Relaxed structures from a DFT study of interstitial H at the intrinsic stacking fault on (111) in CdTe (F-43m)

They can include metastable forms and reference structures, such as a clean host or a free molecule. Learned potentials proposed many of the starting structures, and made any amorphous part.

A guest at one site (Cd60HTe60, charge +1), relaxed in r2SCAN:
121
Lattice="13.9106 -8.0313 0 0 16.0625 0 0 0 18.9464" pbc="T T T"
Te 6.954 -4.014 2.83
Te 11.588 -4.011 2.826
Te 4.635 -0.019 2.821
Te 9.296 -0.008 2.811
Te 13.908 0.008 2.826
Te 2.28 4.043 2.799
Te 6.975 4.034 2.821
Te 11.594 4.023 2.83
Te 4.639 8.044 2.824
Te 9.277 8.036 2.827
Te 13.905 8.03 2.824
Te 2.32 12.049 2.827
Cd 4.627 2.688 3.562
Cd 6.982 -1.33 3.724
Cd 9.284 2.657 3.724
Cd 9.274 -5.351 3.762
Cd 13.893 -5.363 3.757
Cd 11.611 -1.344 3.78
Cd 2.322 6.719 3.757
Cd 6.953 6.718 3.762
Cd 11.586 6.697 3.775
Cd 0.001 10.714 3.762
Cd 4.635 10.719 3.775
Cd 2.3 14.721 3.762
Te 4.289 2.884 6.473
Te 13.866 -5.331 6.603
Te 6.952 -1.41 6.587
Te 11.58 -1.327 6.62
Te 9.337 2.722 6.587
Te 2.279 6.728 6.603
Te 6.979 6.703 6.608
Te 11.595 6.691 6.617
Te 0.022 10.729 6.603
Te 4.644 10.713 6.617
Te 9.271 10.686 6.603
Te 2.325 14.705 6.608
H 5.66 2.094 7.021
Cd 9.297 -2.729 7.568
Cd 13.89 -2.661 7.588
Cd 2.145 1.252 7.629
Cd 11.652 1.352 7.568
Cd 9.286 5.391 7.625
Cd 13.906 5.358 7.582
Cd 4.628 5.557 7.629
Cd 2.323 9.398 7.579
Cd 6.954 9.379 7.582
Cd 11.575 9.359 7.578
Cd 4.615 13.363 7.624
Cd 7.562 0.993 7.814
Te 11.592 -6.692 10.414
Te 4.642 -2.675 10.445
Te 9.28 -2.676 10.408
Te 2.305 1.326 10.434
Te 11.599 1.34 10.408
Te 0.005 5.356 10.42
Te 4.645 5.379 10.434
Te 9.279 5.356 10.445
Te 2.321 9.376 10.415
Te 6.959 9.376 10.418
Te 0 13.387 10.418
Te 6.971 1.334 10.496
Cd 9.278 -5.352 11.372
Cd 13.894 -5.346 11.381
Cd 6.971 -1.374 11.415
Cd 11.596 -1.336 11.368
Cd 4.596 2.705 11.356
Cd 9.316 2.689 11.415
Cd 2.307 6.71 11.381
Cd 6.973 6.715 11.395
Cd 11.604 6.702 11.38
Cd 0.004 10.711 11.372
Cd 4.639 10.701 11.38
Cd 2.313 14.705 11.395
Te 9.28 -5.354 14.21
Te 2.321 -1.338 14.225
Te 6.961 -1.345 14.239
Te 11.591 -1.333 14.205
Te 0.005 2.68 14.214
Te 4.646 2.677 14.193
Te 9.286 2.682 14.239
Te 2.322 6.694 14.214
Te 6.96 6.697 14.225
Te 11.601 6.698 14.216
Te 0.007 10.71 14.21
Te 4.641 10.705 14.216
Cd 13.907 -2.671 15.143
Cd 11.597 -6.689 15.158
Cd 9.288 -2.684 15.162
Cd 2.325 1.343 15.151
Cd 6.962 1.34 15.155
Cd 11.609 1.337 15.162
Cd 4.64 5.353 15.151
Cd 9.284 5.367 15.162
Cd 2.322 9.371 15.158
Cd 6.962 9.377 15.161
Cd 0.001 13.383 15.161
Cd 4.635 13.377 15.162
Te 11.596 -6.688 17.995
Te 9.275 -2.679 17.996
Te 13.9 -2.666 17.98
Te 2.322 1.343 17.99
Te 6.954 1.344 17.994
Te 11.598 1.345 17.996
Te 4.639 5.356 17.99
Te 9.282 5.363 17.997
Te 2.32 9.371 17.995
Te 6.96 9.373 17.997
Te 0.003 13.387 17.997
Te 4.637 13.381 17.997
Cd 6.957 -4.015 18.934
Cd 11.595 -4.013 18.932
Cd 0.002 0.002 18.926
Cd 4.637 -0.004 18.916
Cd 9.279 0.002 18.91
Cd 2.305 4.028 18.897
Cd 6.963 4.025 18.916
Cd 11.596 4.021 18.934
Cd 0.003 8.035 18.932
Cd 4.64 8.036 18.925
Cd 9.278 8.039 18.933
Cd 2.319 12.046 18.933

A guest at one site (Cd60HTe60, charge +1), relaxed in r2SCAN:
121
Lattice="13.9106 -8.0313 0 0 16.0625 0 0 0 18.9464" pbc="T T T"
Cd 6.978 -4.027 0.01
Cd 11.591 -4.012 -0.001
Cd 4.614 -0.046 0.014
Cd 2.303 4.029 0.009
Cd 11.617 4.009 0.01
Cd 6.988 4.065 0.013
Cd 0 8.037 -0.001
Cd 4.641 8.049 0.017
Cd 13.901 8.026 0.017
Cd 9.285 8.053 0.009
Cd 2.31 12.033 0.009
Cd 9.308 -0.015 0.059
Te 6.96 -4.014 2.84
Te 11.591 -4.013 2.831
Te 0.003 0.001 2.844
Te 4.641 0.003 2.842
Te 2.32 4.019 2.838
Te 6.959 4.017 2.842
Te 11.597 4.018 2.839
Te 0.001 8.037 2.831
Te 4.642 8.035 2.844
Te 9.28 8.037 2.838
Te 2.32 12.045 2.838
Te 9.284 -0.001 2.874
Cd 9.278 -5.35 3.784
Cd 13.907 -5.349 3.771
Cd 6.955 -1.343 3.787
Cd 11.611 -1.345 3.789
Cd 4.636 2.682 3.781
Cd 9.281 2.687 3.787
Cd 2.316 6.7 3.771
Cd 6.964 6.699 3.776
Cd 11.594 6.694 3.781
Cd 0.003 10.71 3.784
Cd 4.64 10.713 3.781
Cd 2.321 14.72 3.776
Te 9.274 -5.35 6.619
Te 13.902 -5.345 6.608
Te 6.956 -1.336 6.626
Te 11.598 -1.337 6.623
Te 4.634 2.684 6.621
Te 9.276 2.682 6.625
Te 2.311 6.703 6.608
Te 6.966 6.7 6.612
Te 11.593 6.695 6.617
Te 0.001 10.713 6.619
Te 4.639 10.713 6.617
Te 2.322 14.718 6.612
Cd 2.304 1.336 7.526
Cd 6.955 1.343 7.55
Cd 4.636 5.376 7.526
Cd 11.591 -6.691 7.555
Cd 4.639 -2.676 7.563
Cd 9.279 -2.675 7.556
Cd 11.597 1.34 7.556
Cd 0.004 5.357 7.563
Cd 9.278 5.359 7.563
Cd 2.32 9.377 7.555
Cd 6.956 9.375 7.558
Cd 0 13.39 7.558
Te 4.639 -2.677 10.413
Te 9.287 -2.677 10.405
Te 2.283 1.328 10.378
Te 6.961 1.34 10.415
Te 11.603 1.334 10.405
Te 0.002 5.358 10.41
Te 4.633 5.397 10.378
Te 9.279 5.359 10.412
Te 13.909 5.36 10.404
Te 2.319 9.384 10.401
Te 6.954 9.376 10.404
Te 11.585 9.369 10.401
Cd 4.617 2.694 11.156
Cd 13.89 -5.348 11.344
Cd 6.967 -1.348 11.315
Cd 9.292 2.679 11.315
Cd 2.307 6.715 11.344
Cd 6.963 6.702 11.341
Cd 0.003 10.718 11.347
Cd 9.271 10.708 11.347
Cd 2.318 14.72 11.341
Cd 11.598 -1.337 11.362
Cd 11.598 6.7 11.356
Cd 4.638 10.707 11.356
Te 4.295 2.88 14.076
Te 13.874 -5.334 14.195
Te 6.952 -1.411 14.183
Te 11.581 -1.327 14.207
Te 9.339 2.724 14.183
Te 2.286 6.722 14.195
Te 6.976 6.705 14.193
Te 11.598 6.692 14.202
Te 0.024 10.725 14.193
Te 4.645 10.71 14.202
Te 9.276 10.687 14.193
Te 2.322 14.707 14.194
H 5.671 2.087 14.599
Cd 9.301 -2.727 15.157
Cd 13.892 -2.662 15.171
Cd 2.15 1.248 15.227
Cd 11.653 1.347 15.157
Cd 9.284 5.398 15.199
Cd 13.905 5.355 15.165
Cd 4.635 5.554 15.227
Cd 2.326 9.394 15.164
Cd 6.957 9.382 15.165
Cd 11.58 9.359 15.164
Cd 4.608 13.362 15.199
Cd 7.568 0.99 15.407
Te 11.602 -6.686 17.995
Te 9.276 -2.669 17.993
Te 13.907 -2.671 17.998
Te 2.321 1.34 18.026
Te 11.59 1.339 17.993
Te 4.641 5.359 18.025
Te 9.302 5.368 18.016
Te 2.321 9.365 17.995
Te 6.961 9.367 17.997
Te 0.01 13.389 17.997
Te 4.643 13.36 18.016
Te 6.96 1.34 18.08

A guest at one site (Cd60HTe60, charge +1), relaxed in r2SCAN:
121
Lattice="13.9106 -8.0313 0 0 16.0625 0 0 0 18.9464" pbc="T T T"
Cd 4.639 -0.011 0.02
Cd 9.299 -0.01 0.018
Cd 2.308 4.026 0.02
Cd 6.97 4.026 0.02
Cd 13.89 8.021 0.018
Cd 4.639 8.061 0.018
Te 13.908 -8.03 2.846
Te 6.958 -4.018 2.831
Te 11.589 -4.011 2.831
Te 9.28 0.001 2.846
Te 13.908 0.007 2.831
Te 11.599 4.021 2.831
Te 4.639 8.04 2.846
Te 9.28 8.038 2.831
Te 2.319 12.045 2.831
Te 4.639 0.008 2.853
Te 2.325 4.016 2.853
Te 6.953 4.016 2.853
Cd 9.276 -5.351 3.778
Cd 13.903 -5.349 3.764
Cd 6.96 -1.344 3.764
Cd 11.599 -1.338 3.778
Cd 4.639 2.68 3.808
Cd 9.285 2.683 3.764
Cd 2.314 6.703 3.764
Cd 6.964 6.703 3.764
Cd 11.589 6.693 3.778
Cd 0.002 10.712 3.778
Cd 4.639 10.718 3.778
Cd 2.317 14.718 3.764
Te 9.276 -5.351 6.616
Te 13.894 -5.343 6.604
Te 6.96 -1.355 6.604
Te 11.591 -1.333 6.616
Te 9.294 2.688 6.604
Te 2.305 6.708 6.604
Te 6.973 6.708 6.604
Te 11.597 6.698 6.616
Te 0.002 10.712 6.616
Te 4.639 10.708 6.616
Te 2.318 14.708 6.604
Te 4.639 2.681 6.67
Cd 13.907 -2.67 7.549
Cd 2.276 1.316 7.516
Cd 7.002 1.316 7.516
Cd 4.639 5.41 7.516
Cd 9.281 5.361 7.549
Cd 4.639 13.382 7.549
Cd 11.587 -6.692 7.561
Cd 9.281 -2.678 7.561
Cd 11.601 1.34 7.561
Cd 13.907 5.353 7.561
Cd 2.319 9.38 7.561
Cd 6.959 9.381 7.561
Te 11.59 -6.691 10.408
Te 9.279 -2.676 10.408
Te 13.895 -2.664 10.398
Te 2.245 1.299 10.388
Te 7.032 1.299 10.388
Te 11.598 1.34 10.407
Te 4.639 5.444 10.388
Te 9.293 5.368 10.398
Te 2.32 9.377 10.408
Te 6.958 9.377 10.408
Te -0.001 13.386 10.408
Te 4.639 13.368 10.398
Cd 4.639 2.68 10.544
Cd 9.276 -5.351 11.36
Cd 13.872 -5.315 11.364
Cd 6.947 -1.388 11.363
Cd 11.581 -1.328 11.371
Cd 9.316 2.716 11.363
Cd 2.269 6.713 11.363
Cd 7.008 6.713 11.363
Cd 11.607 6.704 11.371
Cd 0.002 10.712 11.36
Cd 4.639 10.697 11.371
Cd 2.331 14.675 11.363
H 4.639 2.68 12.941
Te 9.276 -5.351 14.201
Te 13.891 -5.335 14.204
Te 6.955 -1.362 14.204
Te 11.595 -1.335 14.211
Te 9.298 2.696 14.204
Te 2.296 6.707 14.204
Te 6.982 6.707 14.204
Te 11.594 6.696 14.211
Te 0.002 10.712 14.201
Te 4.639 10.712 14.211
Te 2.323 14.701 14.204
Te 4.639 2.681 14.614
Cd 9.288 -2.685 15.161
Cd 13.901 -2.667 15.189
Cd 2.158 1.248 15.228
Cd 7.12 1.248 15.228
Cd 11.61 1.337 15.161
Cd 13.9 5.346 15.161
Cd 9.287 5.364 15.189
Cd 4.639 5.546 15.228
Cd 2.317 9.39 15.161
Cd 6.961 9.39 15.161
Cd 11.578 9.368 15.161
Cd 4.639 13.376 15.189
Te 11.595 -6.688 17.994
Te 4.639 -2.678 18.013
Te 9.274 -2.674 17.994
Te 13.909 -2.672 18.013
Te 2.311 1.336 18.041
Te 6.967 1.336 18.041
Te 11.593 1.344 17.994
Te 4.639 5.369 18.041
Te 9.279 5.36 18.013
Te 2.319 9.372 17.994
Te 6.958 9.371 17.994
Te 0.004 13.389 17.994
Cd 6.963 -4.019 18.944
Cd 11.586 -4.015 18.944
Cd 11.603 4.017 18.944
Cd 0 8.043 18.944
Cd 9.278 8.043 18.944
Cd 2.314 12.044 18.944

A guest at one site (Cd60HTe60, charge +1), relaxed in r2SCAN:
121
Lattice="13.9106 -8.0313 0 0 16.0625 0 0 0 18.9464" pbc="T T T"
Cd 6.969 -4.024 0
Cd 11.582 -4.006 0.02
Cd 9.291 -0.002 0
Cd 13.908 0.019 0
Cd 6.969 4.025 0.02
Cd 11.582 4.007 0
Cd 4.642 8.05 0
Cd 9.26 8.03 0
Cd 2.32 12.036 0.02
Cd 4.801 -0.091 0.076
Cd 2.32 4.206 0.077
Cd 13.749 7.94 0.075
Te 6.956 -4.013 2.832
Te 11.592 -4.012 2.846
Te 9.276 0.004 2.832
Te 6.959 4.02 2.846
Te 11.595 4.018 2.832
Te 0.001 8.033 2.832
Te 4.639 8.034 2.832
Te 9.275 8.035 2.832
Te 2.32 12.047 2.846
Te 4.648 -0.003 2.887
Te 2.32 4.03 2.888
Te 13.903 8.029 2.886
Cd 13.898 -5.343 3.808
Cd 6.982 -1.35 3.802
Cd 11.593 -1.329 3.78
Cd 4.653 2.688 3.808
Cd 9.282 2.678 3.78
Cd 13.907 2.675 3.78
Cd 2.32 6.725 3.803
Cd 6.958 6.702 3.78
Cd 11.569 6.681 3.802
Cd 4.644 10.707 3.78
Cd 9.269 10.709 3.78
Cd 2.32 14.711 3.808
Te 9.271 -5.351 6.614
Te 2.32 -1.332 6.642
Te 6.966 -1.341 6.63
Te 11.592 -1.332 6.614
Te 0.005 2.678 6.642
Te 4.635 2.678 6.643
Te 9.279 2.68 6.614
Te 2.32 6.706 6.63
Te 6.959 6.699 6.614
Te 11.585 6.69 6.63
Te 0 10.708 6.614
Te 4.641 10.708 6.614
Cd 4.645 -2.682 7.554
Cd 9.286 -2.68 7.568
Cd 13.909 -2.665 7.554
Cd 2.32 1.341 7.599
Cd 6.967 1.34 7.554
Cd 11.594 1.342 7.567
Cd 13.906 5.349 7.554
Cd 4.642 5.367 7.554
Cd 9.265 5.351 7.568
Cd 2.32 9.385 7.569
Cd 6.957 9.373 7.567
Cd 11.584 9.371 7.554
Te 4.655 -2.685 10.398
Te 9.285 -2.68 10.411
Te 6.974 1.333 10.399
Te 11.594 1.341 10.41
Te 13.896 5.346 10.398
Te 0 5.376 10.399
Te 4.64 5.376 10.399
Te 9.266 5.351 10.411
Te 2.32 9.384 10.411
Te 6.957 9.373 10.41
Te 11.576 9.364 10.399
Te 2.32 1.341 10.465
Cd 13.867 -5.326 11.313
Cd 6.966 -1.341 11.339
Cd 4.683 2.706 11.313
Cd 2.32 6.707 11.339
Cd 11.584 6.69 11.339
Cd 2.32 14.675 11.312
Cd 9.269 -5.352 11.358
Cd 11.591 -1.33 11.358
Cd 9.281 2.679 11.358
Cd 13.909 2.675 11.358
Cd 6.959 6.701 11.358
Cd 4.642 10.706 11.358
Te 9.274 -5.355 14.204
Te 13.837 -5.308 14.183
Te 6.982 -1.351 14.188
Te 11.596 -1.334 14.204
Te 4.713 2.723 14.184
Te 9.276 2.677 14.204
Te 13.909 2.68 14.204
Te 2.32 6.725 14.188
Te 6.955 6.697 14.204
Te 11.568 6.681 14.188
Te 4.641 10.712 14.204
Te 2.32 14.64 14.183
Cd 2.32 1.341 14.333
Cd 4.695 -2.685 15.153
Cd 9.296 -2.687 15.161
Cd 6.995 1.297 15.153
Cd 11.594 1.341 15.151
Cd 9.254 5.345 15.161
Cd 13.855 5.346 15.153
Cd 0.021 5.411 15.153
Cd 4.619 5.412 15.153
Cd 11.556 9.328 15.153
Cd 2.32 9.397 15.161
Cd 6.957 9.372 15.151
H 2.321 1.344 16.733
Te 11.574 -6.678 17.989
Te 9.275 -2.675 17.996
Te 13.892 -2.663 17.99
Te 11.594 1.341 17.988
Te 6.977 1.353 17.99
Te 4.659 5.368 17.99
Te 9.275 5.357 17.996
Te 2.32 9.372 17.996
Te 6.957 9.372 17.988
Te 0.002 13.365 17.989
Te 4.638 13.365 17.989
Te 2.32 1.341 18.405
